Relaxed structures from a DFT study of these cases:
- HfI4 adsorbed on a full inhibitor layer of acetylacetone (enol) (bound by Hacac → C5H7O2* + ½ H2; 2.7 per nm²) on bare Cu(111)
- the reaction [C5H7O2]* + HfI4 → I* + [C5H7O2]HfI3* at a full inhibitor layer of acetylacetone (enol) (bound by Hacac → C5H7O2* + ½ H2; 2.7 per nm²) on bare Cu(111)
- the reaction HfI4 → HfI3* + I* at a full inhibitor layer of acetylacetone (enol) (bound by Hacac → C5H7O2* + ½ H2; 2.7 per nm²) on bare Cu(111)
- the reaction HfI4 → HfI4* (between the inhibitors) at a full inhibitor layer of acetylacetone (enol) (bound by Hacac → C5H7O2* + ½ H2; 2.7 per nm²) on bare Cu(111)
- HfI4 adsorbed on a full inhibitor layer of acetylacetone (enol) (bound by Hacac → C5H7O2* + ½ H2; 2.7 per nm²), less one molecule per cell, on bare Cu(111)

They can include metastable forms and reference structures, such as a clean host or a free molecule. Learned potentials proposed many of the starting structures, and made any amorphous part.

A slab (C20Cu108H28HfI4O8), relaxed in r2SCAN+rVV10 with the first 54 atoms held:
169
Lattice="13.0813 0 0 -6.5407 11.3288 0 0 0 30" pbc="T T F"
Cu 2.907 0 6
Cu 7.267 0 6
Cu 11.628 0 6
Cu 0.727 1.259 6
Cu 5.087 1.259 6
Cu 9.448 1.259 6
Cu -1.454 2.518 6
Cu 2.907 2.518 6
Cu 7.267 2.518 6
Cu 0.727 3.776 6
Cu 5.087 3.776 6
Cu 9.448 3.776 6
Cu -1.454 5.035 6
Cu 2.907 5.035 6
Cu 7.267 5.035 6
Cu -3.634 6.294 6
Cu 0.727 6.294 6
Cu 5.087 6.294 6
Cu -1.454 7.553 6
Cu 2.907 7.553 6
Cu 7.267 7.553 6
Cu -3.634 8.811 6
Cu 0.727 8.811 6
Cu 5.087 8.811 6
Cu -5.814 10.07 6
Cu -1.453 10.07 6
Cu 2.907 10.07 6
Cu 1.454 0 8.056
Cu 5.814 0 8.056
Cu 10.174 0 8.056
Cu -0.727 1.259 8.056
Cu 3.634 1.259 8.056
Cu 7.994 1.259 8.056
Cu 1.454 2.518 8.056
Cu 5.814 2.518 8.056
Cu 10.174 2.518 8.056
Cu -0.727 3.776 8.056
Cu 3.634 3.776 8.056
Cu 7.994 3.776 8.056
Cu -2.907 5.035 8.056
Cu 1.454 5.035 8.056
Cu 5.814 5.035 8.056
Cu -0.727 6.294 8.056
Cu 3.634 6.294 8.056
Cu 7.994 6.294 8.056
Cu -2.907 7.553 8.056
Cu 1.454 7.553 8.056
Cu 5.814 7.553 8.056
Cu -5.087 8.811 8.056
Cu -0.727 8.811 8.056
Cu 3.634 8.811 8.056
Cu -2.907 10.07 8.056
Cu 1.454 10.07 8.056
Cu 5.814 10.07 8.056
Cu 8.718 0 10.107
Cu 2.175 1.254 10.06
Cu 6.54 1.253 10.104
Cu 10.888 1.259 10.121
Cu -0.022 2.513 10.113
Cu 4.356 2.501 10.072
Cu 8.713 2.501 10.135
Cu 2.163 3.769 10.132
Cu 6.539 3.759 10.094
Cu 10.897 3.756 10.127
Cu 4.337 5.02 10.101
Cu 8.711 5.015 10.091
Cu -2.188 6.277 10.071
Cu 2.175 6.27 10.123
Cu 6.554 6.289 10.121
Cu 0.013 7.526 10.105
Cu 4.356 7.535 10.066
Cu 8.714 7.552 10.144
Cu -2.203 8.814 10.126
Cu 2.151 8.796 10.089
Cu 6.536 8.783 10.093
Cu -4.36 10.043 10.096
Cu -0.031 10.036 10.133
Cu 4.343 10.051 10.067
Cu -2.178 11.305 10.098
Cu 6.527 11.319 10.054
Cu 0.011 5.03 10.157
Cu -1.463 7.55 12.04
Cu 2.878 0.015 12.075
Cu 0.746 1.19 12.069
Cu 5.061 1.247 12.117
Cu 2.916 2.469 12.107
Cu 5.052 3.744 12.096
Cu 9.445 3.74 12.109
Cu 7.204 5.05 12.124
Cu -1.408 5.063 12.115
Cu 5.08 6.284 12.106
Cu 9.427 6.301 12.087
Cu 2.959 7.564 12.07
Cu 5.069 8.791 12.11
Cu 2.906 10.029 12.112
Cu 7.241 10.078 12.062
Cu 5.101 11.246 12.067
Cu 0.706 11.296 12.132
Cu 9.417 1.157 12.199
Cu 7.194 2.432 12.174
Cu 11.634 2.442 12.188
Cu 0.748 3.712 12.187
Cu 2.944 4.995 12.206
Cu 0.766 6.291 12.225
Cu 7.217 7.545 12.231
Cu -3.643 8.814 12.224
Cu 0.731 8.822 12.166
Cu -1.467 10.096 12.239
O 7.945 3.67 13.672
O -2.823 5.098 13.651
O 10.363 1.788 13.915
O -0.308 3.17 13.907
O 0.464 7.608 13.897
O 2.202 5.43 14.034
O 8.203 8.141 13.977
O -2.472 9.57 14.034
H 5.827 9.475 14.559
H 4.235 0.872 14.673
H 4.776 5.645 14.835
H 3.407 10.634 14.837
C 10.857 1.217 14.948
H 2.041 2.467 14.87
C 8.115 3.656 14.949
C -2.905 5.036 14.935
C 7.852 8.979 14.88
H 0.753 10.031 14.893
C -3.073 10.247 14.938
C -0.073 2.477 14.958
C 2.711 6.067 15.009
C 1.078 7.942 14.974
H 7.102 1.838 15.336
H -0.862 5.442 15.34
C 6.422 8.951 15.324
H 6.056 7.924 15.357
C -4.369 9.959 15.399
C 4.176 0.126 15.479
C 12.103 1.55 15.492
H 6.113 3.267 15.52
H -1.931 6.83 15.453
C 2.146 7.239 15.538
C 10.045 0.121 15.567
C 1.258 2.677 15.61
C 9.156 4.334 15.585
C 3.984 5.523 15.589
C 0.604 9.211 15.609
C 7.111 2.864 15.721
C -1.847 5.763 15.693
H -1.337 11.203 15.746
H 9.033 0.482 15.765
H 3.878 4.449 15.757
H -0.473 9.138 15.77
H 1.369 3.728 15.887
H -4.782 10.624 16.146
H 3.664 0.564 16.335
H 6.268 9.449 16.281
H 12.414 1.014 16.379
H 2.608 7.665 16.419
H 1.394 2.043 16.486
H 4.284 6.024 16.509
H 1.114 9.438 16.544
H 3.947 11.063 16.485
H 9.198 4.285 16.664
H 7.301 2.863 16.793
H -1.93 5.624 16.77
I 7.637 6.765 18.077
I -1.847 9.166 18.68
I -5.839 11.03 19.114
Hf -4.381 8.802 19.422
I -4.396 8.184 22.011

A slab (C20Cu108H28HfI4O8), relaxed in r2SCAN+rVV10 with the first 54 atoms held:
169
Lattice="13.0813 0 0 -6.5407 11.3288 0 0 0 30" pbc="T T F"
Cu 2.907 0 6
Cu 7.267 0 6
Cu 11.628 0 6
Cu 0.727 1.259 6
Cu 5.087 1.259 6
Cu 9.448 1.259 6
Cu -1.454 2.518 6
Cu 2.907 2.518 6
Cu 7.267 2.518 6
Cu 0.727 3.776 6
Cu 5.087 3.776 6
Cu 9.448 3.776 6
Cu -1.454 5.035 6
Cu 2.907 5.035 6
Cu 7.267 5.035 6
Cu -3.634 6.294 6
Cu 0.727 6.294 6
Cu 5.087 6.294 6
Cu -1.454 7.553 6
Cu 2.907 7.553 6
Cu 7.267 7.553 6
Cu -3.634 8.811 6
Cu 0.727 8.811 6
Cu 5.087 8.811 6
Cu -5.814 10.07 6
Cu -1.453 10.07 6
Cu 2.907 10.07 6
Cu 1.454 0 8.056
Cu 5.814 0 8.056
Cu 10.174 0 8.056
Cu -0.727 1.259 8.056
Cu 3.634 1.259 8.056
Cu 7.994 1.259 8.056
Cu 1.454 2.518 8.056
Cu 5.814 2.518 8.056
Cu 10.174 2.518 8.056
Cu -0.727 3.776 8.056
Cu 3.634 3.776 8.056
Cu 7.994 3.776 8.056
Cu -2.907 5.035 8.056
Cu 1.454 5.035 8.056
Cu 5.814 5.035 8.056
Cu -0.727 6.294 8.056
Cu 3.634 6.294 8.056
Cu 7.994 6.294 8.056
Cu -2.907 7.553 8.056
Cu 1.454 7.553 8.056
Cu 5.814 7.553 8.056
Cu -5.087 8.811 8.056
Cu -0.727 8.811 8.056
Cu 3.634 8.811 8.056
Cu -2.907 10.07 8.056
Cu 1.454 10.07 8.056
Cu 5.814 10.07 8.056
Cu 8.718 0 10.107
Cu 2.175 1.255 10.059
Cu 6.541 1.253 10.106
Cu 10.888 1.259 10.121
Cu -0.022 2.513 10.113
Cu 4.357 2.501 10.073
Cu 8.712 2.501 10.136
Cu 2.163 3.769 10.132
Cu 6.54 3.759 10.095
Cu 10.897 3.756 10.127
Cu 4.337 5.019 10.102
Cu 8.711 5.015 10.091
Cu -2.189 6.276 10.069
Cu 2.176 6.269 10.123
Cu 6.555 6.289 10.122
Cu 0.013 7.526 10.104
Cu 4.357 7.535 10.066
Cu 8.713 7.553 10.145
Cu -2.203 8.815 10.124
Cu 2.151 8.796 10.089
Cu 6.536 8.783 10.094
Cu -4.36 10.043 10.097
Cu -0.03 10.036 10.134
Cu 4.343 10.051 10.067
Cu -2.177 11.305 10.098
Cu 6.527 11.319 10.053
Cu 0.011 5.029 10.157
Cu -1.463 7.548 12.037
Cu 2.879 0.015 12.074
Cu 0.746 1.191 12.069
Cu 5.061 1.246 12.119
Cu 2.917 2.469 12.107
Cu 5.053 3.744 12.097
Cu 9.443 3.741 12.11
Cu 7.205 5.049 12.124
Cu -1.407 5.063 12.115
Cu 5.08 6.284 12.107
Cu 9.427 6.3 12.087
Cu 2.96 7.564 12.07
Cu 5.069 8.791 12.11
Cu 2.906 10.029 12.112
Cu 7.242 10.078 12.062
Cu 5.102 11.246 12.066
Cu 0.706 11.295 12.133
Cu 9.417 1.156 12.197
Cu 7.195 2.432 12.178
Cu 11.636 2.443 12.187
Cu 0.749 3.713 12.188
Cu 2.943 4.996 12.208
Cu 0.766 6.291 12.221
Cu 7.217 7.545 12.234
Cu -3.642 8.813 12.225
Cu 0.73 8.821 12.168
Cu -1.467 10.094 12.239
O -2.822 5.094 13.649
O 7.944 3.668 13.682
O 10.382 1.789 13.905
O -0.295 3.176 13.912
O 0.488 7.597 13.897
O 2.222 5.413 14.044
O 8.189 8.133 13.985
O -2.48 9.556 14.031
H 5.827 9.51 14.561
H 4.179 0.879 14.693
H 4.796 5.629 14.842
H 3.425 10.637 14.845
C 10.869 1.223 14.945
H 2.057 2.482 14.862
C -2.897 5.033 14.933
C 7.843 8.977 14.884
H 0.804 10.025 14.886
C -3.075 10.232 14.94
C -0.058 2.477 14.958
C 8.122 3.654 14.956
C 2.732 6.054 15.016
C 1.104 7.934 14.973
H 7.083 1.848 15.324
H -0.853 5.439 15.327
H 6.027 7.946 15.346
C 6.41 8.967 15.323
H -1.921 6.827 15.449
C -4.371 9.949 15.404
C 4.178 0.109 15.479
C 12.115 1.551 15.491
C 2.169 7.229 15.54
C 10.049 0.134 15.565
C 1.275 2.67 15.61
H 6.128 3.291 15.575
C 9.167 4.331 15.587
C 4.005 5.512 15.597
C 0.636 9.208 15.6
H 9.033 0.496 15.74
C 7.123 2.862 15.735
C -1.836 5.76 15.686
H -0.444 9.146 15.745
H -1.318 11.201 15.684
H 3.898 4.438 15.772
H 1.38 3.715 15.911
H -4.779 10.617 16.152
H 6.261 9.46 16.284
H 3.701 0.512 16.373
H 12.424 1.013 16.378
H 2.632 7.658 16.42
H 1.418 2.017 16.47
H 4.306 6.017 16.515
H 1.135 9.431 16.542
H 3.935 11.09 16.495
H 9.213 4.283 16.667
H 7.342 2.83 16.802
H -1.913 5.619 16.763
I 7.541 6.709 18.061
I -1.866 9.027 18.601
I -5.796 10.999 19.106
Hf -4.398 8.727 19.374
I -4.39 8.107 21.963

A slab (C20Cu108H28HfI4O8), relaxed in r2SCAN+rVV10 with the first 54 atoms held:
169
Lattice="13.0813 0 0 -6.5407 11.3288 0 0 0 30" pbc="T T F"
Cu 2.907 0 6
Cu 7.267 0 6
Cu 11.628 0 6
Cu 0.727 1.259 6
Cu 5.087 1.259 6
Cu 9.448 1.259 6
Cu -1.454 2.518 6
Cu 2.907 2.518 6
Cu 7.267 2.518 6
Cu 0.727 3.776 6
Cu 5.087 3.776 6
Cu 9.448 3.776 6
Cu -1.454 5.035 6
Cu 2.907 5.035 6
Cu 7.267 5.035 6
Cu -3.634 6.294 6
Cu 0.727 6.294 6
Cu 5.087 6.294 6
Cu -1.454 7.553 6
Cu 2.907 7.553 6
Cu 7.267 7.553 6
Cu -3.634 8.811 6
Cu 0.727 8.811 6
Cu 5.087 8.811 6
Cu -5.814 10.07 6
Cu -1.453 10.07 6
Cu 2.907 10.07 6
Cu 1.454 0 8.056
Cu 5.814 0 8.056
Cu 10.174 0 8.056
Cu -0.727 1.259 8.056
Cu 3.634 1.259 8.056
Cu 7.994 1.259 8.056
Cu 1.454 2.518 8.056
Cu 5.814 2.518 8.056
Cu 10.174 2.518 8.056
Cu -0.727 3.776 8.056
Cu 3.634 3.776 8.056
Cu 7.994 3.776 8.056
Cu -2.907 5.035 8.056
Cu 1.454 5.035 8.056
Cu 5.814 5.035 8.056
Cu -0.727 6.294 8.056
Cu 3.634 6.294 8.056
Cu 7.994 6.294 8.056
Cu -2.907 7.553 8.056
Cu 1.454 7.553 8.056
Cu 5.814 7.553 8.056
Cu -5.087 8.811 8.056
Cu -0.727 8.811 8.056
Cu 3.634 8.811 8.056
Cu -2.907 10.07 8.056
Cu 1.454 10.07 8.056
Cu 5.814 10.07 8.056
Cu 2.169 1.252 10.117
Cu 6.552 1.254 10.11
Cu 10.911 1.258 10.099
Cu -0.015 2.506 10.114
Cu 4.336 2.506 10.095
Cu 8.708 2.512 10.1
Cu 10.895 3.742 10.132
Cu 2.167 3.761 10.093
Cu 6.548 3.765 10.114
Cu 0.005 5.03 10.107
Cu 4.352 5.019 10.067
Cu 8.711 5.024 10.106
Cu -2.191 6.282 10.095
Cu 2.16 6.285 10.104
Cu 6.544 6.268 10.104
Cu 0.005 7.541 10.105
Cu 4.351 7.537 10.074
Cu 8.718 7.549 10.109
Cu -2.189 8.805 10.118
Cu 2.169 8.8 10.102
Cu 6.54 8.8 10.097
Cu -4.377 10.053 10.106
Cu -0.022 10.055 10.12
Cu 4.34 10.056 10.093
Cu -2.186 11.309 10.085
Cu 2.17 11.3 10.085
Cu 6.549 11.311 10.121
Cu 2.9 0.011 12.085
Cu 0.681 1.187 12.137
Cu 9.44 1.212 12.059
Cu 5.086 1.27 12.091
Cu 0.708 3.82 12.108
Cu 5.058 3.775 12.108
Cu 9.471 3.76 12.127
Cu -1.453 5.021 12.101
Cu 2.924 5.041 12.099
Cu -3.575 6.286 12.124
Cu 5.056 6.273 12.105
Cu -1.431 7.537 12.116
Cu 2.917 7.524 12.12
Cu 7.218 7.536 12.104
Cu -3.648 8.772 12.137
Cu 0.733 8.803 12.146
Cu 5.053 8.77 12.099
Cu 0.71 11.316 12.136
Cu 5.06 11.279 12.096
Cu 2.949 2.524 12.166
Cu 7.229 2.451 12.186
Cu 11.614 2.496 12.227
Cu 7.211 5.033 12.165
Cu 0.747 6.294 12.2
Cu 2.924 10.035 12.159
Cu 7.233 10.038 12.184
Cu -1.433 10.069 12.18
O 1.38 2.514 13.619
O 8.007 3.619 13.722
O -2.939 10.136 13.731
O 8.401 6.331 13.816
O 7.372 9.533 14.112
O 11.611 2.058 14.188
H 5.211 5.96 14.455
H 4.948 0.891 14.587
I 1.732 10.174 14.606
I 0.01 6.48 14.788
C -3.123 10.786 14.844
C 1.367 2.803 14.89
H 2.807 4.337 14.921
C 8.09 3.716 15.005
C 8.769 6.101 15.022
H 5.714 7.552 14.982
H 3.483 2.73 15.128
H -3.1 7.839 15.163
C -5.546 10.231 15.158
C 4.611 0.183 15.361
H 8.06 1.628 15.414
C -1.04 2.242 15.358
C 2.643 3.369 15.414
C 5.445 6.562 15.358
H 5.459 10.586 15.466
C -4.332 10.846 15.526
H -1.109 10.807 15.51
H 6.525 2.448 15.619
C 8.583 4.856 15.64
C 0.273 2.638 15.714
C 7.604 2.546 15.789
C -3.762 7.248 15.8
O 3.27 7.356 15.775
H 6.286 6.094 15.866
H 8.499 7.909 16.096
C 6.346 10.355 16.065
C 4.237 6.622 16.204
H 4.416 0.711 16.293
H 10.428 1.18 16.266
H 2.205 0.089 16.445
C 11.047 2.055 16.47
H 10.39 2.929 16.489
H 2.628 3.515 16.492
H 6.152 9.39 16.544
H 8.759 4.8 16.707
H -3.224 6.93 16.691
Hf 1.573 8.085 16.697
H 0.432 2.858 16.762
H 6.476 11.103 16.845
H 7.791 2.643 16.857
H 11.516 1.951 17.447
C 4.141 5.869 17.384
H 4.988 5.262 17.67
O 1.932 6.506 17.893
I -0.835 8.804 17.908
C 2.995 5.808 18.159
I 3.129 9.754 18.286
H 2.017 4.281 19.255
C 2.889 4.931 19.357
H 3.783 4.33 19.506
H 2.715 5.551 20.24

A slab (C20Cu108H28O8), relaxed in r2SCAN+rVV10 with the first 54 atoms held:
164
Lattice="13.0813 0 0 -6.5407 11.3288 0 0 0 25" pbc="T T F"
Cu 2.907 0 6
Cu 7.267 0 6
Cu 11.628 0 6
Cu 0.727 1.259 6
Cu 5.087 1.259 6
Cu 9.448 1.259 6
Cu -1.454 2.518 6
Cu 2.907 2.518 6
Cu 7.267 2.518 6
Cu 0.727 3.776 6
Cu 5.087 3.776 6
Cu 9.448 3.776 6
Cu -1.454 5.035 6
Cu 2.907 5.035 6
Cu 7.267 5.035 6
Cu -3.634 6.294 6
Cu 0.727 6.294 6
Cu 5.087 6.294 6
Cu -1.454 7.553 6
Cu 2.907 7.553 6
Cu 7.267 7.553 6
Cu -3.634 8.811 6
Cu 0.727 8.811 6
Cu 5.087 8.811 6
Cu -5.814 10.07 6
Cu -1.453 10.07 6
Cu 2.907 10.07 6
Cu 1.454 0 8.056
Cu 5.814 0 8.056
Cu 10.174 0 8.056
Cu -0.727 1.259 8.056
Cu 3.634 1.259 8.056
Cu 7.994 1.259 8.056
Cu 1.454 2.518 8.056
Cu 5.814 2.518 8.056
Cu 10.174 2.518 8.056
Cu -0.727 3.776 8.056
Cu 3.634 3.776 8.056
Cu 7.994 3.776 8.056
Cu -2.907 5.035 8.056
Cu 1.454 5.035 8.056
Cu 5.814 5.035 8.056
Cu -0.727 6.294 8.056
Cu 3.634 6.294 8.056
Cu 7.994 6.294 8.056
Cu -2.907 7.553 8.056
Cu 1.454 7.553 8.056
Cu 5.814 7.553 8.056
Cu -5.087 8.811 8.056
Cu -0.727 8.811 8.056
Cu 3.634 8.811 8.056
Cu -2.907 10.07 8.056
Cu 1.454 10.07 8.056
Cu 5.814 10.07 8.056
Cu 8.72 0.01 10.096
Cu 13.074 0.003 10.118
Cu 2.172 1.237 10.142
Cu 6.536 1.241 10.068
Cu -0.013 2.5 10.121
Cu 4.339 2.503 10.101
Cu 8.723 2.513 10.125
Cu 10.878 3.742 10.126
Cu 2.171 3.752 10.087
Cu 6.541 3.761 10.067
Cu 0.004 5.023 10.09
Cu 4.357 5.019 10.072
Cu 8.729 5.017 10.124
Cu -2.202 6.299 10.118
Cu 2.172 6.298 10.108
Cu 6.53 6.289 10.065
Cu -0.017 7.549 10.1
Cu 4.33 7.535 10.097
Cu 8.713 7.521 10.101
Cu -2.181 8.793 10.103
Cu 2.168 8.784 10.114
Cu 6.541 8.815 10.078
Cu 0 10.044 10.089
Cu -4.369 10.068 10.108
Cu 4.359 10.067 10.093
Cu -2.207 11.314 10.104
Cu 10.894 1.247 10.17
Cu -1.458 5.034 12.048
Cu 0.724 1.225 12.146
Cu 5.1 1.24 12.11
Cu 2.993 2.519 12.148
Cu 7.196 2.501 12.077
Cu 0.716 3.844 12.122
Cu 5.089 3.773 12.123
Cu 2.942 5.039 12.073
Cu 7.195 5.03 12.062
Cu 0.737 6.288 12.105
Cu 5.091 6.269 12.116
Cu 7.237 7.533 12.101
Cu -3.635 8.762 12.102
Cu 5.08 8.761 12.069
Cu 7.28 10.002 12.123
Cu -1.449 10.05 12.102
Cu 2.889 10.065 12.091
Cu 0.686 11.3 12.099
Cu 9.385 1.195 12.204
Cu -1.454 2.523 12.192
Cu 9.405 3.775 12.213
Cu 9.409 6.308 12.22
Cu -1.484 7.547 12.195
Cu 2.924 7.54 12.218
Cu 0.731 8.838 12.159
Cu -3.588 11.265 12.211
Cu 5.031 11.275 12.18
O 1.548 2.606 13.596
O 6.387 11.057 13.738
O 0.003 7.419 13.808
O 8.908 2.379 13.866
O 9.16 5.131 13.946
O -1.244 2.552 14.152
O 2.825 7.806 14.198
O -3.957 11.204 14.164
H -1.445 5.31 14.656
H 6.731 0.969 14.753
H 7.194 6.821 14.758
C 8.129 2.553 14.866
C 1.635 2.664 14.893
C 8.321 5.039 14.908
C 0.154 6.689 14.864
H 4.585 9.388 14.877
C 6.39 10.509 14.909
H 3.487 3.678 15.014
H 3.612 1.928 15.077
H 4.52 5.992 15.122
C 2.634 6.957 15.118
H -2.535 9.158 15.114
C -4.215 10.439 15.134
C -0.827 2.6 15.334
H 4.392 11.063 15.343
C 3.021 2.778 15.433
C 7.829 3.818 15.393
C -1.089 6.046 15.389
H 8.239 0.526 15.528
C 7.5 1.327 15.453
C 7.84 6.328 15.499
C 1.377 6.439 15.486
H -1.882 6.793 15.474
C 5.043 10.193 15.47
C -5.525 10.159 15.582
C 0.534 2.651 15.727
H 8.683 7.001 15.663
C -3.039 9.816 15.834
C 3.862 6.483 15.85
H -2.315 10.591 16.099
H 7.143 3.856 16.229
H 4.413 7.343 16.237
H 10.552 1.763 16.312
H 10.57 3.508 16.27
H -0.933 5.548 16.345
H 1.352 5.762 16.33
H 7.039 1.513 16.422
C 11.205 2.631 16.416
H 7.277 6.189 16.422
H 3.044 2.824 16.521
H 7.447 9.613 16.51
H 5.079 9.897 16.517
H 3.64 5.791 16.663
H -3.314 9.245 16.719
H 0.733 2.692 16.79
H -1.452 2.647 17.419

A slab (C20Cu108H28HfI4O8), relaxed in r2SCAN+rVV10 with the first 54 atoms held:
169
Lattice="13.0813 0 0 -6.5407 11.3288 0 0 0 30" pbc="T T F"
Cu 2.907 0 6
Cu 7.267 0 6
Cu 11.628 0 6
Cu 0.727 1.259 6
Cu 5.087 1.259 6
Cu 9.448 1.259 6
Cu -1.454 2.518 6
Cu 2.907 2.518 6
Cu 7.267 2.518 6
Cu 0.727 3.776 6
Cu 5.087 3.776 6
Cu 9.448 3.776 6
Cu -1.454 5.035 6
Cu 2.907 5.035 6
Cu 7.267 5.035 6
Cu -3.634 6.294 6
Cu 0.727 6.294 6
Cu 5.087 6.294 6
Cu -1.454 7.553 6
Cu 2.907 7.553 6
Cu 7.267 7.553 6
Cu -3.634 8.811 6
Cu 0.727 8.811 6
Cu 5.087 8.811 6
Cu -5.814 10.07 6
Cu -1.453 10.07 6
Cu 2.907 10.07 6
Cu 1.454 0 8.056
Cu 5.814 0 8.056
Cu 10.174 0 8.056
Cu -0.727 1.259 8.056
Cu 3.634 1.259 8.056
Cu 7.994 1.259 8.056
Cu 1.454 2.518 8.056
Cu 5.814 2.518 8.056
Cu 10.174 2.518 8.056
Cu -0.727 3.776 8.056
Cu 3.634 3.776 8.056
Cu 7.994 3.776 8.056
Cu -2.907 5.035 8.056
Cu 1.454 5.035 8.056
Cu 5.814 5.035 8.056
Cu -0.727 6.294 8.056
Cu 3.634 6.294 8.056
Cu 7.994 6.294 8.056
Cu -2.907 7.553 8.056
Cu 1.454 7.553 8.056
Cu 5.814 7.553 8.056
Cu -5.087 8.811 8.056
Cu -0.727 8.811 8.056
Cu 3.634 8.811 8.056
Cu -2.907 10.07 8.056
Cu 1.454 10.07 8.056
Cu 5.814 10.07 8.056
Cu 2.17 1.25 10.114
Cu 6.548 1.258 10.101
Cu 10.911 1.265 10.101
Cu -0.017 2.508 10.117
Cu 4.336 2.507 10.092
Cu 8.712 2.51 10.094
Cu 2.165 3.764 10.089
Cu 6.551 3.765 10.108
Cu -0.006 5.026 10.104
Cu 4.357 5.02 10.064
Cu 8.715 5.024 10.104
Cu -2.188 6.279 10.112
Cu 2.159 6.286 10.099
Cu 6.544 6.271 10.105
Cu -0.006 7.541 10.103
Cu 4.353 7.538 10.072
Cu 8.719 7.549 10.111
Cu -2.186 8.794 10.134
Cu 2.166 8.801 10.101
Cu 6.541 8.801 10.101
Cu -4.379 10.054 10.104
Cu -0.024 10.053 10.116
Cu 4.341 10.056 10.09
Cu -2.188 11.308 10.083
Cu 2.17 11.301 10.085
Cu 6.546 11.312 10.121
Cu 10.906 3.758 10.157
Cu 2.899 0.011 12.086
Cu 0.681 1.186 12.134
Cu 9.439 1.207 12.068
Cu 5.087 1.27 12.09
Cu 0.72 3.813 12.102
Cu 5.06 3.774 12.1
Cu 9.469 3.752 12.119
Cu 2.933 5.044 12.09
Cu -3.603 6.283 12.123
Cu 5.055 6.278 12.106
Cu 2.919 7.533 12.118
Cu 7.216 7.539 12.112
Cu -3.656 8.777 12.137
Cu 0.735 8.811 12.14
Cu 5.047 8.778 12.098
Cu 0.711 11.325 12.118
Cu 5.053 11.282 12.098
Cu 7.231 2.447 12.176
Cu 2.956 2.521 12.158
Cu 11.615 2.479 12.24
Cu -1.45 5.016 12.163
Cu 7.203 5.035 12.156
Cu 0.781 6.295 12.161
Cu -1.433 7.552 12.156
Cu 2.918 10.044 12.163
Cu 7.228 10.041 12.186
Cu -1.435 10.079 12.175
O 1.41 2.532 13.613
O 7.999 3.656 13.686
O -2.992 10.124 13.746
O 8.371 6.371 13.838
O 7.299 9.545 14.124
O 11.637 2.233 14.233
H 4.888 6.09 14.345
I -0.57 6.251 14.456
H 4.955 0.813 14.602
I 1.564 10.016 14.667
C 1.443 2.815 14.883
C -3.182 10.779 14.854
H 3.569 2.698 14.988
C 8.078 3.713 14.974
H 2.909 4.324 14.982
H 5.706 7.473 15.038
C 8.625 6.135 15.068
C -5.62 10.269 15.152
H 8.308 1.634 15.324
C 5.29 6.498 15.305
C 4.561 0.15 15.388
C -0.986 2.414 15.39
C 2.756 3.313 15.383
H -3.465 7.995 15.35
H 5.412 10.765 15.401
H 6.667 2.223 15.461
C -4.397 10.866 15.524
H -1.195 10.747 15.594
C 7.708 2.466 15.7
C 0.357 2.718 15.727
C 8.466 4.865 15.652
H 6.068 5.824 15.655
C -4.073 7.296 15.925
O 3.3 7.552 15.989
C 6.255 10.455 16.027
H 8.1 7.831 16.222
H 4.354 0.719 16.293
C 4.179 6.627 16.259
H 2.14 0.124 16.433
H 10.479 1.446 16.388
C 11.106 2.33 16.52
H 10.456 3.208 16.469
H 2.801 3.357 16.47
H 5.974 9.494 16.47
H 8.592 4.796 16.725
H 7.827 2.548 16.78
H 0.547 2.933 16.771
H -3.541 6.988 16.824
H 6.41 11.176 16.828
Hf 1.804 8.407 17.04
C 4.031 5.772 17.354
H 11.58 2.297 17.5
H 4.776 5 17.499
I -0.84 8.642 17.802
O 2.039 6.754 18.139
C 2.964 5.832 18.233
I 3.175 10.156 18.583
H 1.825 4.342 19.217
C 2.777 4.865 19.346
H 3.585 4.139 19.395
H 2.709 5.401 20.296
